Relaxed structures: P21/c MoO2(10-1) on Cmcm YSi(001)

5 cells of MoO2(10-1) on 6 of YSi(001), with [121] along [1-10]; the film is strained by +2.3% and −2.6% in the plane and −0.3% along its normal. The learned potential PET-MAD placed the film on the substrate, for up to three pairs of terminations. DFT then relaxed up to 6 Å on each side of the interface, with the rest of the substrate held and the rest of the film rigid, and the same atoms of each slab alone.

The interface (50 Mo, 100 O, 36 Si and 36 Y atoms), relaxed in r2SCAN+rVV10:
222
Lattice="-4.2762 10.5256 0 -10.6906 -5.2628 0 0 0 38.4" pbc="T T F"
Y -8.553 -1.405 7.499
Y -4.277 -1.405 7.499
Si -10.694 0.631 7.474
Si -6.418 0.631 7.474
Si -2.141 0.631 7.474
Y -10.691 3.858 7.499
Y -6.415 3.858 7.499
Y -2.139 3.858 7.499
Si -12.832 5.894 7.474
Si -8.556 5.894 7.474
Si -4.279 5.894 7.474
Y -4.277 9.121 7.499
Y -10.69 -3.775 9.396
Si -10.69 -0.788 9.406
Si -6.414 -0.788 9.406
Si -2.138 -0.788 9.406
Y -12.828 1.488 9.396
Y -8.552 1.488 9.396
Y -4.275 1.488 9.396
Si -12.828 4.475 9.406
Si -8.552 4.475 9.406
Si -4.276 4.475 9.406
Y -10.69 6.751 9.396
Y -6.413 6.751 9.396
Y -8.553 -1.492 11.329
Y -4.276 -1.492 11.329
Si -10.691 0.765 11.347
Si -6.415 0.765 11.347
Si -2.139 0.765 11.347
Y -10.691 3.77 11.329
Y -6.415 3.77 11.329
Y -2.138 3.77 11.329
Si -12.829 6.028 11.347
Si -8.553 6.028 11.347
Si -4.277 6.028 11.347
Y -4.276 9.033 11.329
Y -12.843 1.493 13.232
Si -4.265 4.436 13.225
Y -10.738 -3.779 13.274
Si -6.399 -0.876 13.297
Si -10.715 -0.798 13.281
Si -2.147 -0.813 13.28
Y -8.532 1.44 13.262
Y -4.26 1.431 13.278
Si -8.553 4.399 13.307
Si -12.863 4.462 13.3
Y -10.673 6.692 13.287
Y -6.425 6.699 13.279
Y -6.338 3.59 15.093
Si -4.286 6.019 15.095
Y -4.202 -1.653 15.208
Y -8.585 -1.455 15.229
Si -2.203 0.721 15.23
Si -10.697 0.822 15.159
Y -2.217 3.81 15.247
Si -12.86 6.069 15.185
Si -6.324 0.581 15.259
Y -10.718 3.806 15.296
Si -8.496 5.86 15.298
Y -4.37 9.056 15.292
Y -10.736 -3.467 17.053
Si -6.38 -1.05 17.113
Si -10.834 -0.405 17.145
Y -12.938 1.639 17.05
Si -8.381 4.301 17.194
Si -13.082 4.762 17.172
Y -5.941 5.774 17.437
Y -8.181 1.343 17.478
Si -3.973 3.316 17.519
Y -10.649 6.544 17.551
Si -6.148 8.572 17.589
Y -4.08 0.466 17.827
O -9.223 -2.719 18.561
O -11.941 2.819 18.568
O -1 0.91 18.707
O -6.319 1.708 18.706
O -4.994 4.217 18.681
O -2.793 -1.108 18.795
O -8.941 7.236 18.76
O -2.972 6.089 18.865
O -8.557 -0.047 19.017
O -10.457 5.074 19.07
Mo -6.63 -0.068 19.676
Mo -3.149 4.295 19.734
Mo -8.596 5.537 19.733
Mo -7.15 7.433 19.73
Mo -9.932 -4.291 19.776
Mo -4.746 2.48 19.837
Mo -10.496 3.232 19.826
Mo -5.18 9.762 19.825
Mo -11.979 1.347 19.929
Mo -8.28 -1.79 19.977
O -4.753 0.477 20.433
O -8.664 3.633 20.614
O -5.293 7.89 20.64
O -8.208 -3.763 20.686
O -12.06 -0.567 20.655
O -6.86 5.757 20.729
O -6.478 -1.699 20.763
O -3.029 2.602 20.767
O -14.159 4.621 20.846
O -10.27 1.528 20.896
O -10.91 -3.204 21.053
O -4.119 5.219 21.104
O -7.982 8.399 21.129
O -2.03 0.067 21.178
O -7.471 0.985 21.152
O -13.121 2.163 21.23
O -5.946 3.257 21.194
O -11.376 4.098 21.21
O -9.282 -1.012 21.326
O -9.698 6.358 21.286
Mo -3.828 -0.431 22.111
Mo -7.652 2.717 22.115
Mo -4.263 6.934 22.106
Mo -11.088 -1.519 22.152
Mo -1.865 1.826 22.22
Mo -5.75 5.025 22.228
Mo -11.483 5.861 22.153
Mo -5.305 -2.383 22.265
Mo -9.125 0.812 22.273
Mo -13.004 3.931 22.315
O -3.66 1.344 23.123
O -7.511 4.509 23.141
O -7.078 -2.884 23.163
O -10.92 0.255 23.181
O -4.092 8.688 23.177
O -5.425 -0.645 23.263
O -9.242 2.509 23.295
O -1.999 3.53 23.28
O -13.097 5.642 23.31
O -5.849 6.714 23.278
O -9.925 -2.279 23.503
O -2.666 -1.2 23.49
O -6.499 1.956 23.501
O -10.349 5.101 23.518
O -3.083 6.159 23.486
O -8.084 -0.186 23.64
O -0.807 0.863 23.598
O -11.934 2.967 23.637
O -4.679 4.04 23.599
O -8.521 7.2 23.626
Mo -8.237 -2.018 24.524
Mo -12.085 1.139 24.524
Mo -4.816 2.192 24.524
Mo -8.664 5.35 24.524
Mo -5.243 9.56 24.524
Mo -9.824 -3.864 24.663
Mo -6.403 0.346 24.663
Mo -10.252 3.504 24.663
Mo -2.982 4.556 24.663
Mo -6.831 7.714 24.663
O -6.568 -1.483 25.624
O -10.417 1.675 25.624
O -3.147 2.728 25.624
O -14.265 4.833 25.624
O -6.996 5.885 25.624
O -8.181 -3.595 25.746
O -12.03 -0.438 25.746
O -4.76 0.615 25.746
O -8.609 3.773 25.746
O -5.188 7.983 25.746
O -9.249 -1.005 25.9
O -1.979 0.048 25.9
O -13.097 2.153 25.9
O -5.828 3.206 25.9
O -9.676 6.363 25.9
O -11.01 -3.003 26.031
O -7.589 1.207 26.031
O -11.438 4.365 26.031
O -4.168 5.418 26.031
O -8.017 8.575 26.031
Mo -5.494 -2.467 26.925
Mo -9.342 0.69 26.925
Mo -2.073 1.743 26.925
Mo -13.191 3.848 26.925
Mo -5.921 4.9 26.925
Mo -10.842 -1.238 27.026
Mo -3.572 -0.185 27.026
Mo -7.421 2.973 27.026
Mo -11.269 6.13 27.026
Mo -4 7.183 27.026
O -5.327 -0.709 28.079
O -9.175 2.448 28.079
O -1.906 3.501 28.079
O -13.024 5.606 28.079
O -5.754 6.659 28.079
O -7.041 -2.74 28.187
O -10.89 0.418 28.187
O -3.62 1.471 28.187
O -7.469 4.628 28.187
O -4.048 8.838 28.187
O -8.193 -0.072 28.427
O -0.923 0.981 28.427
O -12.041 3.086 28.427
O -4.772 4.139 28.427
O -8.62 7.296 28.427
O -9.841 -2.201 28.519
O -2.571 -1.148 28.519
O -6.42 2.01 28.519
O -10.268 5.167 28.519
O -2.999 6.22 28.519
Mo -9.849 -4.045 29.308
Mo -6.428 0.165 29.308
Mo -10.277 3.323 29.308
Mo -3.007 4.375 29.308
Mo -6.856 7.533 29.308
Mo -8.074 -1.795 29.398
Mo -11.922 1.363 29.398
Mo -4.653 2.415 29.398
Mo -8.501 5.573 29.398
Mo -5.08 9.783 29.398
O -8.722 -3.163 30.579
O -12.571 -0.005 30.579
O -5.301 1.047 30.579
O -9.15 4.205 30.579
O -5.729 8.415 30.579
O -10.601 -5.036 30.764
O -7.18 -0.825 30.764
O -11.029 2.332 30.764
O -3.759 3.385 30.764
O -7.608 6.543 30.764

The strained slab of P21/c MoO2(10-1) alone (50 Mo and 100 O atoms), relaxed in r2SCAN+rVV10:
150
Lattice="-4.2762 10.5256 0 -10.6906 -5.2628 0 0 0 25.6" pbc="T T F"
O -9.441 -2.138 6.725
O -7.767 -0.101 6.718
O -0.497 0.952 6.718
O -6.02 2.072 6.725
O -11.615 3.057 6.718
O -4.346 4.109 6.718
O -9.869 5.23 6.725
O -2.599 6.283 6.725
O -8.194 7.267 6.718
O -6.448 9.44 6.725
Mo -10.102 -3.402 8.009
Mo -6.681 0.808 8.009
Mo -10.529 3.966 8.009
Mo -3.26 5.018 8.009
Mo -7.108 8.176 8.009
Mo -8.421 -1.261 8.111
Mo -1.151 -0.208 8.111
Mo -12.27 1.897 8.111
Mo -5 2.949 8.111
Mo -8.849 6.107 8.111
O -8.309 -3.12 8.796
O -6.59 -0.994 8.839
O -12.157 0.038 8.796
O -4.888 1.09 8.796
O -10.439 2.164 8.839
O -3.169 3.216 8.839
O -8.737 4.248 8.796
O -14.287 5.321 8.839
O -7.018 6.374 8.839
O -5.316 8.458 8.796
O -11.152 -2.544 9.249
O -3.882 -1.492 9.249
O -7.731 1.666 9.249
O -11.579 4.824 9.249
O -4.31 5.876 9.249
O -9.514 -0.352 9.342
O -2.245 0.701 9.342
O -13.363 2.806 9.342
O -6.093 3.858 9.342
O -9.942 7.016 9.342
Mo -5.498 -1.716 10.445
Mo -11.265 -0.876 10.375
Mo -3.995 0.177 10.375
Mo -9.347 1.442 10.445
Mo -2.077 2.494 10.445
Mo -7.844 3.334 10.375
Mo -13.196 4.599 10.445
Mo -5.926 5.652 10.445
Mo -11.692 6.492 10.375
Mo -4.423 7.545 10.375
O -7.27 -2.227 11.336
O -11.119 0.931 11.336
O -3.849 1.984 11.336
O -7.698 5.141 11.336
O -4.277 9.352 11.336
O -9.042 -4.237 11.477
O -5.621 -0.027 11.477
O -9.469 3.131 11.477
O -2.2 4.184 11.477
O -6.048 7.341 11.477
O -10.108 -1.623 11.689
O -2.839 -0.571 11.689
O -6.688 2.587 11.689
O -10.536 5.745 11.689
O -3.266 6.797 11.689
O -8.284 0.466 11.787
O -1.015 1.519 11.787
O -12.133 3.624 11.787
O -4.863 4.677 11.787
O -8.712 7.834 11.787
Mo -8.429 -1.377 12.726
Mo -1.159 -0.324 12.726
Mo -12.278 1.781 12.726
Mo -5.008 2.833 12.726
Mo -8.857 5.991 12.726
Mo -10.017 -3.223 12.865
Mo -6.596 0.988 12.865
Mo -10.444 4.145 12.865
Mo -3.175 5.198 12.865
Mo -7.023 8.355 12.865
O -6.76 -0.841 13.826
O -10.609 2.316 13.826
O -3.339 3.369 13.826
O -14.458 5.474 13.826
O -7.188 6.527 13.826
O -8.374 -2.954 13.948
O -12.222 0.204 13.948
O -4.953 1.256 13.948
O -8.801 4.414 13.948
O -5.38 8.624 13.948
O -9.441 -0.363 14.102
O -2.171 0.689 14.102
O -13.29 2.794 14.102
O -6.02 3.847 14.102
O -9.869 7.005 14.102
O -11.202 -2.362 14.233
O -3.933 -1.309 14.233
O -7.782 1.849 14.233
O -11.63 5.006 14.233
O -4.36 6.059 14.233
Mo -5.686 -1.826 15.127
Mo -9.535 1.332 15.127
Mo -2.265 2.384 15.127
Mo -13.383 4.489 15.127
Mo -6.114 5.542 15.127
Mo -11.034 -0.596 15.228
Mo -3.765 0.456 15.228
Mo -7.613 3.614 15.228
Mo -11.462 6.772 15.228
Mo -4.192 7.824 15.228
O -8.94 -4.278 16.281
O -5.519 -0.068 16.281
O -9.368 3.09 16.281
O -2.098 4.142 16.281
O -5.947 7.3 16.281
O -7.234 -2.098 16.389
O -11.082 1.059 16.389
O -3.813 2.112 16.389
O -7.661 5.27 16.389
O -4.24 9.48 16.389
O -8.385 0.57 16.628
O -1.115 1.622 16.628
O -12.234 3.727 16.628
O -4.964 4.78 16.628
O -8.813 7.938 16.628
O -10.033 -1.559 16.721
O -2.764 -0.507 16.721
O -6.612 2.651 16.721
O -10.461 5.808 16.721
O -3.191 6.861 16.721
Mo -10.042 -3.404 17.51
Mo -6.621 0.806 17.51
Mo -10.469 3.964 17.51
Mo -3.2 5.017 17.51
Mo -7.048 8.174 17.51
Mo -8.266 -1.154 17.6
Mo -0.997 -0.101 17.6
Mo -12.115 2.004 17.6
Mo -4.845 3.056 17.6
Mo -8.694 6.214 17.6
O -8.915 -2.522 18.78
O -12.763 0.636 18.78
O -5.494 1.689 18.78
O -9.342 4.847 18.78
O -5.921 9.057 18.78
O -10.793 -4.394 18.966
O -7.372 -0.184 18.966
O -11.221 2.974 18.966
O -3.951 4.026 18.966
O -7.8 7.184 18.966
